Relaxed structures from a DFT study of these cases:
- N in place of one W atom in the top plane of the W(100) surface
- N in place of one W atom 1.5 Å below the W(100) surface
- N in place of one W atom 3.1 Å below the W(100) surface
- N in place of one W atom 4.6 Å below the W(100) surface

They can include metastable forms, forms that only their symmetry keeps from distorting, and reference structures, such as a clean host or a free molecule. Many lattices were held, and may come from another functional. Learned potentials proposed many of the starting structures, and made any amorphous part.

A slab (1 N and 55 W atoms), relaxed in rev-vdW-DF2 with the first 16 atoms held:
56
Lattice="8.9724 0 0 0 8.9724 0 0 0 23" pbc="T T F"
W 2.243 0 5.5
W 6.729 0 5.5
W 0 2.243 5.5
W 4.486 2.243 5.5
W 2.243 4.486 5.5
W 6.729 4.486 5.5
W 0 6.729 5.5
W 4.486 6.729 5.5
W 0 0 7.086
W 4.486 0 7.086
W 2.243 2.243 7.086
W 6.729 2.243 7.086
W 0 4.486 7.086
W 4.486 4.486 7.086
W 2.243 6.729 7.086
W 6.729 6.729 7.086
W 2.244 4.485 8.65
W 6.727 -0.001 8.659
W 4.49 2.247 8.667
W 8.971 2.241 8.659
W 6.727 4.483 8.659
W 4.486 6.728 8.666
W 8.97 6.727 8.657
W 2.245 8.97 8.657
W 4.485 0.002 10.24
W 8.967 0.002 10.236
W 2.248 2.243 10.241
W 8.971 4.485 10.248
W 2.245 6.725 10.243
W 6.722 6.729 10.25
W 6.729 2.247 10.271
W 4.491 4.485 10.274
W 6.718 0.006 11.8
W 0.004 2.248 11.799
W 4.493 2.253 11.843
W 2.25 4.468 11.776
W 6.728 4.469 11.818
W 4.476 6.724 11.821
W 8.971 6.731 11.805
W 2.243 8.967 11.803
W 4.477 0.037 13.384
W 8.96 0.045 13.364
W 2.267 2.255 13.407
W 0.03 4.468 13.421
W 2.25 6.674 13.405
W 6.705 6.709 13.395
W 6.705 2.264 13.554
W 4.502 4.451 13.577
W 0.178 2.195 14.84
N 5.662 3.411 14.845
W 2.141 4.483 14.822
W 4.46 7.009 14.873
W 8.923 6.967 14.894
W 2.15 8.76 14.858
W 6.768 8.752 14.86
W 7.054 4.754 15.041

A slab (1 N and 55 W atoms), relaxed in rev-vdW-DF2 with the first 16 atoms held:
56
Lattice="8.9724 0 0 0 8.9724 0 0 0 23" pbc="T T F"
W 2.243 0 5.5
W 6.729 0 5.5
W 0 2.243 5.5
W 4.486 2.243 5.5
W 2.243 4.486 5.5
W 6.729 4.486 5.5
W 0 6.729 5.5
W 4.486 6.729 5.5
W 0 0 7.086
W 4.486 0 7.086
W 2.243 2.243 7.086
W 6.729 2.243 7.086
W 0 4.486 7.086
W 4.486 4.486 7.086
W 2.243 6.729 7.086
W 6.729 6.729 7.086
W 4.485 2.242 8.647
W 8.97 2.244 8.663
W 2.239 4.49 8.659
W 6.732 4.489 8.665
W 0 6.73 8.67
W 4.487 6.727 8.663
W 2.241 8.97 8.653
W 6.733 8.968 8.659
W 2.23 2.247 10.248
W 4.49 8.959 10.248
W 0 0.001 10.257
W 6.739 2.241 10.25
W 4.485 4.496 10.251
W 8.97 4.483 10.253
W 2.244 6.729 10.257
W 6.725 6.727 10.253
W 4.472 2.229 11.687
W 2.279 0.036 11.802
W 6.715 0.019 11.824
W 0.008 2.233 11.838
W 2.262 4.472 11.824
W 6.717 4.473 11.836
W 4.475 6.737 11.837
W 8.967 6.724 11.819
W 0.047 0.014 13.411
W 0.022 4.441 13.394
W 2.257 6.776 13.412
W 6.683 6.75 13.393
W 4.466 0.068 13.535
W 2.311 2.224 13.535
W 6.631 2.222 13.486
W 4.465 4.388 13.486
N 4.489 2.245 13.806
W 8.75 2.235 14.877
W 6.94 4.691 14.937
W 2.145 4.778 14.911
W 4.479 6.509 14.877
W 8.811 6.576 14.888
W 2.178 8.906 14.853
W 7.023 8.874 14.912

A slab (1 N and 55 W atoms), relaxed in rev-vdW-DF2 with the first 16 atoms held:
56
Lattice="8.9724 0 0 0 8.9724 0 0 0 23" pbc="T T F"
W 2.243 0 5.5
W 6.729 0 5.5
W 0 2.243 5.5
W 4.486 2.243 5.5
W 2.243 4.486 5.5
W 6.729 4.486 5.5
W 0 6.729 5.5
W 4.486 6.729 5.5
W 0 0 7.086
W 4.486 0 7.086
W 2.243 2.243 7.086
W 6.729 2.243 7.086
W 0 4.486 7.086
W 4.486 4.486 7.086
W 2.243 6.729 7.086
W 6.729 6.729 7.086
W 0 2.241 8.666
W 4.486 2.242 8.667
W 2.242 4.487 8.657
W 6.73 4.487 8.657
W 0 6.731 8.654
W 4.486 6.728 8.67
W 2.241 8.97 8.657
W 6.731 8.97 8.657
W 4.486 4.485 10.237
W 4.486 8.971 10.235
W 0 0.006 10.259
W 2.244 2.24 10.25
W 6.728 2.24 10.25
W 0 4.482 10.253
W 2.241 6.73 10.255
W 6.732 6.73 10.255
W 2.243 0.009 11.811
W 6.729 0.009 11.811
W 0 2.243 11.839
W 4.486 2.227 11.817
W 2.226 4.47 11.802
W 6.747 4.47 11.802
W 0 6.737 11.795
W 4.486 6.744 11.835
W 4.486 4.446 13.314
W 4.486 0.038 13.415
W 2.24 6.72 13.438
W 6.732 6.72 13.438
W 0 0.01 13.47
W 2.244 2.258 13.472
W 6.728 2.258 13.472
W 0 4.505 13.455
W 0 2.35 14.847
W 0 6.697 14.812
W 2.288 8.919 14.825
W 6.685 8.918 14.825
W 2.466 4.512 14.895
W 6.507 4.511 14.895
W 4.486 6.798 14.91
N 4.486 4.814 15.455

A slab (1 N and 55 W atoms), relaxed in rev-vdW-DF2 with the first 16 atoms held:
56
Lattice="8.9724 0 0 0 8.9724 0 0 0 23" pbc="T T F"
W 2.243 0 5.5
W 6.729 0 5.5
W 0 2.243 5.5
W 4.486 2.243 5.5
W 2.243 4.486 5.5
W 6.729 4.486 5.5
W 0 6.729 5.5
W 4.486 6.729 5.5
W 0 0 7.086
W 4.486 0 7.086
W 2.243 2.243 7.086
W 6.729 2.243 7.086
W 0 4.486 7.086
W 4.486 4.486 7.086
W 2.243 6.729 7.086
W 6.729 6.729 7.086
W 2.243 -0.001 8.656
W 6.729 0.002 8.657
W 4.487 2.243 8.656
W 8.971 2.243 8.656
W 2.243 4.487 8.656
W 6.729 4.485 8.657
W 0.002 6.729 8.657
W 4.485 6.729 8.657
W 0.004 0.004 10.243
W 4.482 0.004 10.242
W 0.004 4.482 10.243
W 4.482 4.482 10.242
W 6.73 6.729 10.243
W 2.243 2.243 10.261
W 6.729 2.243 10.255
W 2.243 6.729 10.256
W 2.243 0.016 11.821
W 0.015 2.243 11.821
W 4.47 2.243 11.822
W 2.243 4.47 11.822
W 6.729 4.506 11.788
W 4.506 6.729 11.788
W 8.954 6.729 11.789
W 6.729 8.954 11.789
W 6.728 2.244 13.402
W 4.514 4.514 13.4
W 8.943 4.514 13.4
W 2.246 6.729 13.401
W 4.514 8.944 13.4
W 8.944 8.944 13.4
W 6.73 6.73 13.501
W 2.239 0.229 14.719
W 0.227 2.241 14.719
W 4.253 2.241 14.718
W 2.239 4.256 14.719
W 6.727 0.145 14.824
W 6.726 4.348 14.823
W 0.151 6.729 14.824
W 4.352 6.728 14.822
N 2.24 2.242 15.154

A slab (1 N and 55 W atoms), relaxed in rev-vdW-DF2 with the first 16 atoms held:
56
Lattice="8.9724 0 0 0 8.9724 0 0 0 23" pbc="T T F"
W 2.243 0 5.5
W 6.729 0 5.5
W 0 2.243 5.5
W 4.486 2.243 5.5
W 2.243 4.486 5.5
W 6.729 4.486 5.5
W 0 6.729 5.5
W 4.486 6.729 5.5
W 0 0 7.086
W 4.486 0 7.086
W 2.243 2.243 7.086
W 6.729 2.243 7.086
W 0 4.486 7.086
W 4.486 4.486 7.086
W 2.243 6.729 7.086
W 6.729 6.729 7.086
W 2.245 4.486 8.473
W 2.248 0 8.689
W 6.729 0 8.675
W 0.003 2.246 8.671
W 4.48 2.249 8.674
W 6.73 4.486 8.69
W 0.003 6.727 8.671
W 4.48 6.724 8.674
W 0.013 0 10.248
W 4.477 0 10.252
W 2.238 2.337 10.311
W 6.727 2.258 10.254
W 0.094 4.486 10.31
W 4.387 4.486 10.316
W 2.238 6.635 10.311
W 6.727 6.714 10.254
N 2.241 4.486 10.522
W 2.263 0 11.823
W 6.746 0 11.829
W 8.948 2.222 11.848
W 6.761 4.486 11.832
W 8.948 6.751 11.848
W 4.485 2.242 11.855
W 4.485 6.73 11.855
W 0.044 0 13.43
W 4.534 0 13.434
W 6.704 2.246 13.443
W 2.204 2.265 13.414
W 0.102 4.487 13.409
W 4.535 4.486 13.423
W 2.204 6.707 13.415
W 6.704 6.727 13.444
W 2.462 0.001 14.862
W 6.977 0.001 14.911
W 8.758 2.213 14.897
W 4.254 2.251 14.859
W 2.471 4.486 14.863
W 7.061 4.487 14.884
W 4.254 6.72 14.859
W 8.758 6.76 14.897

A slab (1 N and 55 W atoms), relaxed in rev-vdW-DF2 with the first 16 atoms held:
56
Lattice="8.9724 0 0 0 8.9724 0 0 0 23" pbc="T T F"
W 2.243 0 5.5
W 6.729 0 5.5
W 0 2.243 5.5
W 4.486 2.243 5.5
W 2.243 4.486 5.5
W 6.729 4.486 5.5
W 0 6.729 5.5
W 4.486 6.729 5.5
W 0 0 7.086
W 4.486 0 7.086
W 2.243 2.243 7.086
W 6.729 2.243 7.086
W 0 4.486 7.086
W 4.486 4.486 7.086
W 2.243 6.729 7.086
W 6.729 6.729 7.086
W 2.239 0.001 8.672
W 4.469 2.249 8.66
W 0.003 2.251 8.663
W 2.271 4.511 8.651
W 6.729 4.481 8.675
W 0.005 6.712 8.658
W 4.482 6.729 8.662
W 6.728 8.968 8.651
W 4.478 0.006 10.239
W 6.701 2.238 10.225
W 2.244 6.718 10.247
W 6.737 6.714 10.242
W 8.968 8.953 10.224
W 2.223 2.317 10.292
W 0.083 4.471 10.3
W 4.473 4.49 10.253
W 2.265 0.005 11.802
W 8.804 2.096 11.817
W 4.49 2.271 11.808
N 1.303 3.524 11.761
W 6.762 4.482 11.814
W 4.459 6.705 11.804
W 0.006 6.761 11.804
W 6.72 8.944 11.808
W 2.218 2.358 13.324
W 0.17 4.487 13.32
W 4.515 0.003 13.399
W 6.665 2.222 13.435
W 4.55 4.496 13.4
W 2.231 6.711 13.393
W 6.714 6.715 13.409
W 0.059 8.945 13.429
W 2.465 0.056 14.841
W 8.756 2.19 14.851
W 4.194 2.258 14.864
W 7.124 4.463 14.852
W 2.547 4.552 14.905
W 8.764 6.676 14.866
W 4.256 6.754 14.855
W 6.982 8.96 14.889

A slab (1 N and 55 W atoms), relaxed in rev-vdW-DF2 with the first 16 atoms held:
56
Lattice="8.9724 0 0 0 8.9724 0 0 0 23" pbc="T T F"
W 2.243 0 5.5
W 6.729 0 5.5
W 0 2.243 5.5
W 4.486 2.243 5.5
W 2.243 4.486 5.5
W 6.729 4.486 5.5
W 0 6.729 5.5
W 4.486 6.729 5.5
W 0 0 7.086
W 4.486 0 7.086
W 2.243 2.243 7.086
W 6.729 2.243 7.086
W 0 4.486 7.086
W 4.486 4.486 7.086
W 2.243 6.729 7.086
W 6.729 6.729 7.086
W 4.483 2.243 8.651
W 8.97 2.243 8.655
W 2.244 4.513 8.66
W 6.73 4.487 8.655
W 0.027 6.729 8.663
W 4.462 6.729 8.659
W 2.244 8.946 8.66
W 6.73 8.971 8.655
W 2.239 2.243 10.225
W 6.724 2.243 10.236
W 0.004 4.493 10.222
W 4.481 4.49 10.224
W 6.731 6.729 10.228
W 0.004 8.966 10.222
W 4.481 8.968 10.224
W 4.461 2.243 11.79
W 8.961 2.243 11.793
W 6.728 4.491 11.795
W 2.254 4.605 11.754
W 0.118 6.729 11.768
N 2.242 6.729 11.774
W 4.365 6.729 11.757
W 2.254 8.854 11.754
W 6.728 8.968 11.795
W 2.221 2.243 13.314
W 6.708 6.729 13.316
W 6.681 2.243 13.416
W 0.04 4.49 13.416
W 4.478 4.512 13.442
W 4.478 8.947 13.442
W 0.04 8.969 13.416
W 2.237 6.73 13.859
W 4.32 2.242 14.843
W 2.297 0.202 14.887
W 8.779 2.245 14.856
W 2.296 4.282 14.887
W 6.923 4.519 14.858
W 4.632 6.729 14.874
W 8.681 6.73 14.903
W 6.922 8.941 14.858
